Relaxed structures from a DFT study of Tl on Ga's site at the extrinsic stacking fault on (111) in GaAs (F-43m)

They can include metastable forms, forms that only their symmetry keeps from distorting, and reference structures, such as a clean host or a free molecule. Many lattices were held, and may come from another functional. Learned potentials proposed many of the starting structures, and made any amorphous part.

A periodic cell with the fault and a point defect at one site (84 As, 83 Ga and 1 Tl atoms), relaxed in r2SCAN:
168
Lattice="12.0318 -6.9465 0 0 13.8931 0 0 0 22.9622" pbc="T T T"
As 10.023 -3.471 2.427
As 0 -0.001 2.431
As 4.011 0.001 2.436
As 8.022 -0.001 2.431
As 12.028 0.001 2.426
As 2.007 3.471 2.436
As 6.015 3.471 2.435
As 10.031 3.476 2.427
As 4.011 6.946 2.432
As 8.026 6.948 2.428
As 2.006 10.414 2.427
As 6.016 10.414 2.426
Ga 8.022 -4.631 3.247
Ga 12.026 -4.628 3.24
Ga 6.017 -1.166 3.239
Ga 8.028 2.319 3.24
Ga 1.999 5.791 3.24
Ga 6.023 5.791 3.24
Ga 0.001 9.261 3.247
Ga 2.006 12.728 3.24
Ga 10.026 -1.158 3.25
Ga 4.012 2.315 3.268
Ga 10.028 5.789 3.251
Ga 4.011 9.26 3.25
As 8.021 -4.631 5.702
As 12.019 -4.626 5.69
As 6.018 -1.172 5.689
As 10.026 -1.158 5.706
As 4.011 2.315 5.729
As 8.035 2.321 5.69
As 1.994 5.797 5.69
As 6.027 5.798 5.69
As 10.027 5.789 5.706
As 0 9.262 5.702
As 4.01 9.262 5.706
As 2.003 12.721 5.69
Ga 4.011 -2.315 6.528
Ga 8.024 -2.319 6.53
Ga 1.98 1.143 6.493
Ga 6.042 1.142 6.493
Ga 10.031 1.157 6.53
Ga 0 4.63 6.529
Ga 8.022 4.631 6.529
Ga 12.029 4.627 6.53
Ga 4.011 4.661 6.493
Ga 2.004 8.108 6.53
Ga 6.018 8.108 6.53
Ga 10.022 8.104 6.53
As 1.859 1.072 8.941
As 6.165 1.071 8.941
As 4.01 4.801 8.941
As 4.01 -2.309 9
As 8.043 -2.337 9.001
As 10.055 1.149 9.001
As 0.005 4.627 9
As 8.014 4.627 9
As 12.01 4.611 9.001
As 2 8.132 9
As 6.022 8.132 9.001
As 10 8.094 9.001
Ga 8.022 -4.633 9.828
Ga 11.988 -4.635 9.824
Ga 6.04 -1.196 9.824
Ga 10.033 -1.162 9.823
Tl 4.013 2.314 9.822
Ga 8.066 2.312 9.824
Ga 1.985 5.827 9.824
Ga 6.034 5.828 9.824
Ga 10.019 5.784 9.823
Ga 0.001 9.261 9.827
Ga 4.011 9.269 9.823
Ga 1.98 12.698 9.824
As 8.021 -4.632 12.281
As 2.005 -1.157 12.279
As 6.018 -1.157 12.279
As 10.03 -1.16 12.278
As 0.001 2.314 12.279
As 8.022 2.314 12.279
As 2.006 5.789 12.279
As 6.015 5.789 12.28
As 10.025 5.787 12.278
As 0.001 9.262 12.28
As 4.011 9.264 12.278
As 4.012 2.315 12.454
Ga 6.017 -3.473 13.104
Ga 10.027 -3.476 13.104
Ga 4.011 -0.026 13.143
Ga 8.024 -0.002 13.104
Ga 1.983 3.486 13.143
Ga 6.038 3.485 13.144
Ga 10.027 3.471 13.104
Ga 0.001 6.947 13.104
Ga 4.011 6.949 13.105
Ga 8.02 6.946 13.105
Ga 12.03 6.945 13.105
Ga 2.004 10.421 13.104
As 6.017 -3.475 15.574
As 10.026 -3.473 15.574
As 0.003 0 15.575
As 4.012 -0.016 15.605
As 8.022 0 15.576
As 1.993 3.48 15.605
As 6.031 3.48 15.605
As 10.03 3.473 15.574
As 0 6.947 15.574
As 4.012 6.945 15.576
As 8.024 6.947 15.575
As 2.007 10.418 15.574
Ga 8.022 -4.632 16.394
Ga 12.024 -4.633 16.407
Ga 6.024 -1.165 16.406
Ga 10.028 -1.158 16.394
Ga 4.012 2.315 16.394
Ga 8.032 2.313 16.407
Ga 2.004 5.797 16.406
Ga 6.02 5.797 16.407
Ga 10.029 5.789 16.394
Ga 0.002 9.261 16.394
Ga 4.013 9.261 16.394
Ga 2.001 12.728 16.407
As 8.022 -4.632 18.849
As 10.029 -1.159 18.849
As 4.011 2.315 18.849
As 10.026 5.787 18.849
As 0.001 9.261 18.849
As 4.012 9.263 18.849
As 12.029 -4.635 18.857
As 6.02 -1.161 18.857
As 8.025 2.312 18.857
As 2.006 5.792 18.857
As 6.016 5.792 18.858
As 2.002 12.733 18.857
Ga 4.011 -2.316 19.668
Ga 8.025 -2.317 19.669
Ga 2.007 1.157 19.668
Ga 6.016 1.157 19.668
Ga 10.03 1.155 19.669
Ga 0.001 4.63 19.668
Ga 4.011 4.63 19.669
Ga 8.022 4.63 19.668
Ga 12.03 4.628 19.669
Ga 2.007 8.107 19.669
Ga 6.017 8.107 19.669
Ga 10.024 8.102 19.669
As 10.027 -5.79 22.122
As 4.011 -2.315 22.123
As 8.022 -2.317 22.122
As 2.006 1.157 22.123
As 6.017 1.156 22.123
As 10.027 1.157 22.122
As 0.002 4.629 22.123
As 4.011 4.63 22.123
As 8.021 4.629 22.124
As 2.006 8.104 22.122
As 6.017 8.103 22.122
As 0 11.576 22.122
Ga 10.027 -3.473 22.937
Ga 0 -0.001 22.938
Ga 4.011 0.001 22.943
Ga 8.023 -0.001 22.939
Ga 2.008 3.471 22.943
Ga 6.015 3.471 22.942
Ga 10.028 3.473 22.937
Ga 0 6.946 22.935
Ga 4.011 6.946 22.939
Ga 8.023 6.946 22.937
Ga 2.006 10.418 22.937
Ga 6.017 10.418 22.936

A periodic cell with the fault and a point defect at one site (84 As, 83 Ga and 1 Tl atoms), relaxed in r2SCAN:
168
Lattice="12.0318 -6.9465 0 0 13.8931 0 0 0 22.9622" pbc="T T T"
As 6.019 -3.476 2.437
As 10.027 -3.474 2.437
As 0 -0.001 2.436
As 4.011 -0.001 2.437
As 8.021 -0.001 2.425
As 2.006 3.473 2.437
As 6.013 3.471 2.438
As 10.026 3.472 2.438
As 0 6.949 2.438
As 4.011 6.946 2.425
As 8.021 6.945 2.437
As 2.006 10.419 2.437
Ga 6.02 -1.158 3.247
Ga 10.024 -1.156 3.247
Ga 8.02 2.311 3.248
Ga 2.008 5.791 3.247
Ga 6.013 5.789 3.248
Ga 4.012 9.258 3.247
Ga 8.023 -4.633 3.256
Ga 2.005 -1.158 3.255
Ga 0.001 2.315 3.254
Ga 4.009 2.314 3.255
Ga 10.027 5.788 3.255
Ga 0 9.263 3.255
As 8.023 -4.633 5.709
As 2.008 -1.161 5.709
As 6.023 -1.158 5.7
As 10.022 -1.154 5.7
As 0.001 2.317 5.709
As 4.009 2.314 5.709
As 8.018 2.308 5.7
As 2.009 5.793 5.7
As 6.01 5.788 5.7
As 10.025 5.786 5.709
As 0 9.262 5.709
As 4.013 9.254 5.7
Ga 10.027 -5.79 6.532
Ga 4.023 -2.323 6.512
Ga 8.024 -2.317 6.531
Ga 2.006 1.157 6.533
Ga 6.014 1.154 6.531
Ga 10.026 1.159 6.531
Ga 0 4.642 6.513
Ga 4.008 4.63 6.531
Ga 8.011 4.624 6.512
Ga 2.007 8.106 6.531
Ga 6.018 8.101 6.531
Ga 0.001 11.576 6.533
As 8.026 -2.318 9
As 2.005 1.156 9.003
As 6.012 1.152 9
As 10.024 1.162 9
As 4.004 4.629 9
As 8 4.618 8.974
As -0.001 4.653 8.974
As 2.007 8.108 9
As 6.019 8.099 9.001
As 10.027 8.102 9.002
As 0.001 11.577 9.003
As 4.032 11.564 8.973
Ga 6.021 -1.162 9.819
Ga 10.026 -1.153 9.819
Ga -0.001 2.342 9.787
Ga 4.009 2.313 9.824
Ga 8.015 2.311 9.819
Ga 2.004 5.793 9.819
Ga 6.01 5.784 9.819
Ga 10.002 5.773 9.786
Ga -0.001 9.262 9.824
Ga 4.015 9.257 9.819
Ga 8.022 9.259 9.824
Ga 2.03 12.719 9.786
As 2.152 -1.243 12.218
As 0 2.48 12.219
As 9.883 5.705 12.218
As 6.046 -1.17 12.273
As 10.023 -1.13 12.273
As 4.002 2.31 12.279
As 7.996 2.296 12.273
As 2.01 5.819 12.273
As 5.988 5.776 12.273
As 4.035 9.242 12.274
As 0 9.27 12.279
As 8.028 9.256 12.279
Ga 6.024 -3.479 13.102
Ga 10.009 -3.433 13.101
Ga 4.056 -0.008 13.101
Ga 8.022 -0.002 13.103
Ga 9.997 3.437 13.101
Ga 2.021 3.516 13.101
Ga 6.006 3.466 13.102
Ga 4.011 6.945 13.103
Ga 7.976 6.938 13.101
Ga 0 6.956 13.102
Ga 2.033 10.382 13.101
Tl 0.002 13.89 13.112
As 6.016 -3.474 15.571
As 10.027 -3.473 15.573
As 4.011 -0.002 15.572
As 8.021 0 15.574
As 2.004 3.474 15.572
As 6.015 3.473 15.572
As 10.025 3.472 15.572
As -0.001 6.946 15.572
As 4.01 6.946 15.574
As 8.021 6.944 15.573
As 2.007 10.419 15.572
As 0.001 -0.001 15.758
Ga 8.021 -4.631 16.392
Ga 2.03 -1.172 16.436
Ga 6.017 -1.159 16.395
Ga 10.026 -1.158 16.395
Ga 0 2.342 16.435
Ga 4.011 2.315 16.392
Ga 8.02 2.315 16.395
Ga 2.005 5.789 16.395
Ga 6.016 5.788 16.395
Ga 10.003 5.774 16.435
Ga 0 9.261 16.392
Ga 4.012 9.261 16.395
As 8.022 -4.632 18.848
As 4.009 2.315 18.847
As 0 9.263 18.847
As 2.021 -1.167 18.883
As 6.017 -1.161 18.851
As 10.028 -1.155 18.851
As 0 2.333 18.883
As 8.018 2.315 18.851
As 2.004 5.791 18.851
As 6.014 5.786 18.851
As 10.011 5.779 18.882
As 4.014 9.262 18.851
Ga 10.024 -5.788 19.674
Ga 4.024 -2.323 19.687
Ga 8.024 -2.316 19.665
Ga 2.008 1.159 19.674
Ga 6.014 1.155 19.665
Ga 10.025 1.16 19.666
Ga 0 4.645 19.687
Ga 4.008 4.63 19.665
Ga 8.009 4.624 19.688
Ga 2.006 8.107 19.665
Ga 6.018 8.102 19.665
Ga 0 11.575 19.674
As 10.025 -5.789 22.128
As 4.017 -2.32 22.138
As 8.023 -2.317 22.121
As 2.006 1.158 22.129
As 6.014 1.156 22.121
As 10.027 1.159 22.122
As 0 4.638 22.138
As 4.009 4.63 22.121
As 8.015 4.627 22.138
As 2.005 8.106 22.121
As 6.018 8.103 22.121
As 0 11.576 22.128
Ga 6.022 -3.477 22.946
Ga 10.026 -3.472 22.945
Ga 0 0 22.943
Ga 4.012 -0.001 22.945
Ga 8.021 0 22.935
Ga 2.006 3.474 22.945
Ga 6.01 3.469 22.946
Ga 10.026 3.472 22.945
Ga 4.011 6.946 22.934
Ga 8.02 6.946 22.945
Ga 0 6.953 22.946
Ga 2.006 10.419 22.945

A periodic cell with the fault and a point defect at one site (84 As, 83 Ga and 1 Tl atoms), relaxed in r2SCAN:
168
Lattice="12.0318 -6.9465 0 0 13.8931 0 0 0 22.9622" pbc="T T T"
As 6.015 -3.471 2.431
As 10.01 -3.461 2.405
As 0.004 0 2.433
As 4.014 0 2.435
As 8.021 0.004 2.432
As 2.009 3.474 2.434
As 6.04 3.486 2.404
As 10.035 3.475 2.432
As 0.002 6.942 2.432
As 4.015 6.943 2.432
As 8.029 6.95 2.432
As 2.008 10.397 2.405
Ga 8.02 -4.627 3.248
Ga 12.011 -4.617 3.214
Ga 10.025 -1.155 3.248
Ga 4.039 2.331 3.215
Ga 8.03 2.32 3.248
Ga 6.025 5.793 3.248
Ga 0.004 9.257 3.248
Ga 4.014 9.257 3.248
Ga 2.008 12.707 3.215
Ga 6.019 -1.157 3.255
Ga 2.009 5.788 3.255
Ga 10.031 5.79 3.255
As 11.889 -4.546 5.649
As 4.155 2.4 5.65
As 2.007 12.57 5.65
As 6.009 -1.151 5.712
As 10.003 -1.137 5.704
As 8.051 2.329 5.705
As 12.028 2.287 5.705
As 2.006 5.782 5.712
As 6.04 5.81 5.705
As 10.035 5.795 5.712
As 4.016 9.234 5.705
As 7.993 9.275 5.705
Ga 8.014 -2.309 6.534
Ga 12.004 -2.278 6.533
Tl 2.006 1.159 6.543
Ga 6.062 1.168 6.532
Ga 10.027 1.159 6.535
Ga 8.031 4.639 6.533
Ga 12.017 4.59 6.533
Ga 4.04 4.668 6.532
Ga 2.006 8.097 6.534
Ga 6.017 8.106 6.535
Ga 9.982 8.114 6.533
Ga 4.028 11.537 6.533
As 10.024 -5.786 9.004
As 4.008 -2.315 9.004
As 8.019 -2.314 9.004
As 12.029 -2.314 9.004
As 6.015 1.16 9.004
As 10.024 1.159 9.006
As 4.01 4.633 9.004
As 8.019 4.633 9.003
As 12.03 4.631 9.004
As 2.003 8.105 9.004
As 6.014 8.106 9.006
As 2.004 1.159 9.188
Ga 8.019 -4.63 9.827
Ga 6.014 -1.156 9.825
Ga 10.024 -1.156 9.827
Ga 8.019 2.317 9.826
Ga 12.029 2.316 9.827
Ga 2.003 5.79 9.826
Ga 6.014 5.791 9.827
Ga 10.024 5.79 9.826
Ga 4.008 9.263 9.827
Ga 12.006 -4.616 9.866
Ga 4.032 2.331 9.866
Ga 2.003 12.709 9.866
As 8.018 -4.629 12.28
As 12.013 -4.622 12.31
As 6.013 -1.157 12.279
As 10.021 -1.158 12.28
As 4.024 2.325 12.311
As 8.019 2.318 12.28
As 12.03 2.313 12.281
As 2.003 5.788 12.279
As 6.016 5.789 12.28
As 10.024 5.789 12.279
As 4.006 9.26 12.28
As 2.003 12.716 12.311
Ga 10.011 -3.467 13.124
Ga 4.009 -0.001 13.108
Ga 8.018 0.002 13.102
Ga 12.027 -0.002 13.102
Ga 2.003 3.475 13.109
Ga 6.025 3.48 13.123
Ga 10.026 3.472 13.102
Ga 4.01 6.945 13.103
Ga 8.019 6.949 13.103
Ga 12.027 6.945 13.108
Ga 2.002 10.405 13.124
Ga 6.011 10.419 13.102
As 10.02 -3.472 15.588
As 4.009 -0.002 15.576
As 8.02 -0.001 15.571
As 12.03 -0.003 15.571
As 2.004 3.471 15.576
As 6.021 3.475 15.587
As 10.027 3.471 15.572
As 4.01 6.944 15.572
As 8.02 6.946 15.572
As 2.004 10.411 15.588
As 6.013 10.418 15.571
As -0.001 13.891 15.576
Ga 12.03 -4.633 16.395
Ga 6.015 -1.16 16.39
Ga 10.024 -1.155 16.397
Ga 4.011 2.314 16.395
Ga 8.025 2.313 16.397
Ga 12.028 2.31 16.397
Ga 2.004 5.787 16.39
Ga 6.017 5.791 16.397
Ga 10.026 5.787 16.391
Ga 4.013 9.257 16.397
Ga 8.016 9.26 16.397
Ga 2.004 12.733 16.395
As 6.015 -1.16 18.842
As 10.028 -1.159 18.85
As 0.002 2.312 18.849
As 4.012 2.313 18.848
As 2.006 5.784 18.842
As 10.03 5.787 18.843
As 8.02 9.259 18.85
As 2.006 12.733 18.848
As 8.024 2.312 18.85
As 6.018 5.788 18.85
As 0 9.257 18.85
As 4.014 9.258 18.85
Ga 4.012 -2.317 19.662
Ga 8.019 -2.316 19.658
Ga 2.007 1.155 19.667
Ga 6.018 1.154 19.662
Ga 10.028 1.155 19.67
Ga 0.002 4.628 19.663
Ga 4.011 4.629 19.663
Ga 8.027 4.631 19.659
Ga 2.007 8.097 19.658
Ga 6.018 8.102 19.671
Ga 10.028 8.101 19.663
Ga 0.001 11.575 19.663
As 10.031 -5.79 22.117
As 4.012 -2.317 22.117
As 8.016 -2.312 22.11
As 2.01 1.156 22.123
As 6.019 1.157 22.117
As 10.03 1.156 22.125
As 0.003 4.628 22.117
As 4.015 4.629 22.117
As 8.034 4.635 22.111
As 2.009 8.092 22.11
As 6.02 8.103 22.125
As 0.005 11.576 22.117
Ga 6.017 -3.473 22.937
Ga 10.019 -3.469 22.919
Ga 0.004 -0.002 22.939
Ga 4.015 -0.002 22.94
Ga 8.022 0 22.938
Ga 2.009 3.472 22.94
Ga 6.03 3.478 22.919
Ga 10.033 3.473 22.939
Ga 0.004 6.941 22.938
Ga 4.015 6.942 22.939
Ga 8.028 6.947 22.939
Ga 2.009 10.405 22.919

A periodic cell with the fault and a point defect at one site (84 As, 83 Ga and 1 Tl atoms), relaxed in r2SCAN:
168
Lattice="12.0318 -6.9465 0 0 13.8931 0 0 0 22.9622" pbc="T T T"
Ga 8.035 -0.008 0.001
Ga 12.021 6.939 0.001
Ga 4.012 6.96 0.001
As 6.017 -3.472 2.434
As 10.029 -3.475 2.435
As 4.012 -0.002 2.442
As 2.005 3.474 2.441
As 6.018 3.474 2.441
As 10.026 3.472 2.435
As 0.002 6.945 2.434
As 8.021 6.945 2.435
As 2.006 10.421 2.434
As 8.028 -0.004 2.451
As 12.027 6.943 2.451
As 4.012 6.953 2.451
Ga 8.023 -4.631 3.249
Ga 0.001 9.262 3.249
Ga 2.006 -1.159 3.258
Ga 6.018 -1.159 3.258
Ga 10.034 -1.162 3.257
Ga 0 2.315 3.258
Ga 4.012 2.315 3.255
Ga 8.023 2.315 3.258
Ga 2.006 5.79 3.258
Ga 6.017 5.79 3.258
Ga 10.022 5.785 3.257
Ga 4.012 9.269 3.257
As 8.023 -4.632 5.702
As 2.007 -1.158 5.711
As 6.017 -1.158 5.712
As 10.032 -1.16 5.709
As 0.002 2.315 5.711
As 4.012 2.315 5.709
As 8.022 2.315 5.712
As 2.007 5.788 5.712
As 6.017 5.788 5.712
As 10.025 5.786 5.709
As 0.002 9.261 5.702
As 4.012 9.265 5.708
Ga 4.012 -2.315 6.535
Ga 8.026 -2.317 6.527
Ga 2.008 1.158 6.535
Ga 6.017 1.158 6.535
Ga 10.03 1.156 6.527
Ga 0.003 4.63 6.535
Ga 4.012 4.63 6.536
Ga 8.023 4.63 6.536
Ga 2.008 8.107 6.527
Ga 6.018 8.106 6.527
Ga 10.026 8.103 6.527
Ga 0 11.576 6.527
As 4.012 -2.316 9.002
As 8.028 -2.319 8.993
As 2.009 1.158 9.004
As 6.016 1.158 9.004
As 10.033 1.153 8.994
As 0.002 4.63 9.002
As 4.012 4.628 9.005
As 8.022 4.63 9.002
As 12.028 4.628 8.993
As 2.007 8.109 8.994
As 6.017 8.109 8.993
As 10.023 8.1 8.993
Ga 8.022 -4.632 9.816
Ga 12.026 -4.637 9.81
Ga 6.024 -1.162 9.81
Ga 10.029 -1.16 9.82
Ga 4.011 2.314 9.839
Ga 8.029 2.31 9.811
Ga 2.007 5.796 9.811
Ga 6.016 5.796 9.811
Ga 10.026 5.787 9.82
Ga 0.001 9.261 9.817
Ga 4.012 9.262 9.82
Ga 1.999 12.731 9.81
As 8.023 -4.631 12.268
As 12.021 -4.637 12.258
As 6.029 -1.167 12.258
As 10.028 -1.159 12.273
As 4.013 2.315 12.297
As 8.037 2.309 12.258
As 2.005 5.803 12.259
As 6.02 5.803 12.258
As 10.028 5.788 12.273
As 0.002 9.261 12.269
As 4.012 9.262 12.273
As 1.996 12.726 12.258
Ga 10.023 -3.474 13.097
Ga 0.001 -0.001 13.096
Ga 4.012 -0.03 13.062
Ga 8.023 -0.001 13.096
Ga 12.03 0.003 13.098
Ga 1.982 3.487 13.062
Ga 6.043 3.487 13.062
Ga 10.032 3.473 13.097
Ga 4.012 6.946 13.096
Ga 8.025 6.949 13.097
Ga 2.004 10.415 13.097
Ga 6.019 10.415 13.097
As 4.012 -0.169 15.511
As 1.861 3.556 15.51
As 6.164 3.557 15.51
As 10 -3.465 15.567
As 0.008 0.003 15.567
As 8.017 0.003 15.567
As 12.012 0.018 15.568
As 10.057 3.481 15.568
As 4.013 6.94 15.567
As 8.045 6.966 15.568
As 2 10.39 15.568
As 6.025 10.391 15.568
Ga 8.023 -4.631 16.396
Ga 11.989 -4.629 16.39
Ga 6.037 -1.198 16.39
Ga 10.021 -1.154 16.39
Tl 4.013 2.315 16.4
Ga 8.068 2.319 16.391
Ga 1.984 5.825 16.39
Ga 6.043 5.825 16.391
Ga 10.036 5.792 16.389
Ga 0.003 9.26 16.396
Ga 4.013 9.254 16.389
Ga 1.987 12.695 16.39
As 2.007 -1.159 18.848
As 6.017 -1.16 18.848
As 10.026 -1.157 18.846
As 0.001 2.315 18.848
As 8.023 2.315 18.849
As 2.006 5.788 18.848
As 6.018 5.788 18.848
As 10.03 5.79 18.846
As 4.012 9.258 18.846
As 8.022 -4.632 18.852
As 0.001 9.261 18.852
As 4.012 2.315 19.035
Ga 10.028 -5.789 19.669
Ga 8.023 -2.316 19.669
Ga 1.982 1.143 19.709
Ga 6.042 1.142 19.709
Ga 10.028 1.157 19.669
Ga 0 4.631 19.665
Ga 8.025 4.632 19.666
Ga 4.012 4.659 19.709
Ga 2.007 8.103 19.669
Ga 6.017 8.103 19.668
Ga 0.002 11.577 19.669
Ga 4.012 11.574 19.665
As 4.011 -2.316 22.122
As 8.025 -2.316 22.125
As 10.028 1.155 22.126
As 0.001 4.63 22.122
As 8.022 4.631 22.122
As 12.03 4.631 22.125
As 2.008 8.105 22.125
As 6.016 8.105 22.125
As 10.027 8.101 22.126
As 1.991 1.148 22.157
As 6.033 1.148 22.157
As 4.012 4.649 22.157
Ga 6.018 -3.472 22.941
Ga 10.029 -3.476 22.941
Ga 4.012 -0.004 22.949
Ga 2.004 3.474 22.949
Ga 6.02 3.474 22.948
Ga 10.027 3.471 22.942
Ga 0.003 6.946 22.941
Ga 8.02 6.946 22.941
Ga 2.005 10.421 22.941

A periodic cell with the fault and a point defect at one site (84 As, 83 Ga and 1 Tl atoms), relaxed in r2SCAN:
168
Lattice="12.0318 -6.9465 0 0 13.8931 0 0 0 22.9622" pbc="T T T"
Ga 4.033 -0.016 0.021
Ga 2.005 3.498 0.021
Ga 12.009 6.931 0.023
As 10.024 -3.475 2.437
As 8.02 -0.003 2.44
As 12.03 0 2.439
As 6.013 3.472 2.436
As 10.022 3.472 2.44
As 4.007 6.946 2.44
As 8.018 6.943 2.44
As 2.003 10.418 2.436
As 6.015 10.418 2.439
As 4.024 -0.011 2.469
As 2.003 3.489 2.469
As 12.014 6.936 2.471
Ga 12.028 -4.631 3.262
Ga 6.026 -1.166 3.275
Ga 10.026 -1.159 3.255
Ga 4.011 2.315 3.262
Ga 8.018 2.313 3.256
Ga 12.029 2.315 3.256
Ga 2.003 5.801 3.275
Ga 6.012 5.787 3.256
Ga 10.013 5.78 3.276
Ga 4.01 9.262 3.256
Ga 8.02 9.259 3.256
Ga 2.004 12.731 3.262
As 8.021 -4.632 5.711
As 12.029 -4.631 5.716
As 6.02 -1.161 5.724
As 10.026 -1.159 5.71
As 4.01 2.316 5.716
As 8.018 2.316 5.71
As 2.004 5.795 5.724
As 6.014 5.787 5.71
As 10.019 5.785 5.725
As -0.001 9.263 5.71
As 4.008 9.263 5.71
As 2.004 12.733 5.716
Ga 4.011 -2.317 6.538
Ga 8.025 -2.318 6.541
Ga 12.03 -2.314 6.538
Ga 2.004 1.157 6.535
Ga 6.016 1.157 6.538
Ga 10.025 1.158 6.529
Ga 4.01 4.632 6.538
Ga 8.015 4.628 6.541
Ga 12.03 4.63 6.538
Ga 2.004 8.109 6.541
Ga 6.015 8.104 6.529
Ga 10.024 8.104 6.538
As 10.027 -5.788 9.006
As 4.012 -2.316 9.006
As 8.024 -2.316 9.007
As 2.006 1.158 9.004
As 6.017 1.158 9.005
As 10.027 1.158 8.995
As 0 4.631 9.005
As 4.012 4.631 9.005
As 8.02 4.63 9.007
As 2.006 8.107 9.007
As 6.017 8.105 8.995
As 0.001 11.578 9.006
Ga 2.006 -1.157 9.825
Ga 6.017 -1.158 9.822
Ga 10.027 -1.154 9.82
Ga 0.001 2.315 9.824
Ga 4.011 2.315 9.824
Ga 8.025 2.313 9.82
Ga 12.029 2.314 9.82
Ga 2.006 5.789 9.822
Ga 6.016 5.793 9.82
Ga 10.026 5.789 9.823
Ga 4.014 9.261 9.82
Ga 8.019 9.26 9.82
As 2.009 -1.16 12.276
As 6.02 -1.157 12.274
As 10.028 -1.151 12.269
As 0.001 2.317 12.276
As 4.017 2.317 12.276
As 8.031 2.314 12.269
As 12.03 2.311 12.269
As 2.009 5.789 12.274
As 6.021 5.796 12.269
As 10.03 5.789 12.275
As 4.019 9.258 12.269
As 8.018 9.261 12.269
Ga 6.017 -3.472 13.098
Ga 10.019 -3.467 13.079
Ga 0.003 0 13.099
Ga 4.015 0 13.098
Ga 8.023 0.002 13.098
Ga 2.009 3.474 13.098
Ga 6.03 3.48 13.079
Ga 10.032 3.475 13.099
Ga 0.003 6.944 13.099
Ga 4.014 6.945 13.098
Ga 8.026 6.948 13.099
Ga 2.008 10.407 13.079
As 10.009 -3.461 15.54
As 6.042 3.485 15.54
As 2.01 10.394 15.54
As 6.015 -3.473 15.568
As 0.005 0 15.569
As 4.015 -0.001 15.569
As 8.023 0.004 15.568
As 2.01 3.472 15.568
As 10.036 3.473 15.568
As 0.003 6.941 15.568
As 4.018 6.941 15.568
As 8.029 6.95 15.568
Ga 8.021 -4.628 16.387
Ga 12.01 -4.616 16.352
Ga 6.02 -1.158 16.389
Ga 10.026 -1.155 16.387
Ga 4.041 2.33 16.351
Ga 8.031 2.319 16.387
Ga 2.01 5.787 16.389
Ga 6.027 5.791 16.387
Ga 10.033 5.789 16.39
Ga 0.005 9.256 16.388
Ga 4.015 9.255 16.388
Ga 2.01 12.704 16.352
As 11.89 -4.549 18.786
As 6.013 -1.155 18.846
As 10.006 -1.141 18.844
As 8.052 2.324 18.844
As 12.029 2.285 18.845
As 4.157 2.397 18.785
As 2.009 5.781 18.846
As 6.042 5.805 18.844
As 10.036 5.791 18.847
As 4.019 9.231 18.845
As 7.996 9.271 18.844
As 2.008 12.568 18.786
Ga 8.017 -2.312 19.666
Ga 12.01 -2.28 19.664
Tl 2.008 1.157 19.668
Ga 6.063 1.161 19.664
Ga 10.029 1.156 19.668
Ga 8.033 4.634 19.666
Ga 12.016 4.589 19.664
Ga 4.039 4.666 19.663
Ga 2.008 8.094 19.666
Ga 6.019 8.102 19.668
Ga 9.985 8.107 19.665
Ga 4.033 11.536 19.664
As 8.019 -2.316 22.124
As 6.016 1.157 22.123
As 10.026 1.156 22.126
As -0.001 4.628 22.123
As 4.011 4.628 22.122
As 8.024 4.631 22.124
As 2.005 8.099 22.123
As 6.016 8.102 22.126
As 10.027 8.103 22.124
As 0.001 11.575 22.123
As 4.01 11.575 22.123
As 2.005 1.156 22.304
Ga 10.025 -3.474 22.943
Ga 8.021 -0.001 22.945
Ga 6.018 3.473 22.942
Ga 10.028 3.471 22.945
Ga -0.001 6.944 22.944
Ga 4.011 6.943 22.945
Ga 8.022 6.946 22.946
Ga 2.005 10.415 22.942
Ga 6.015 10.418 22.945
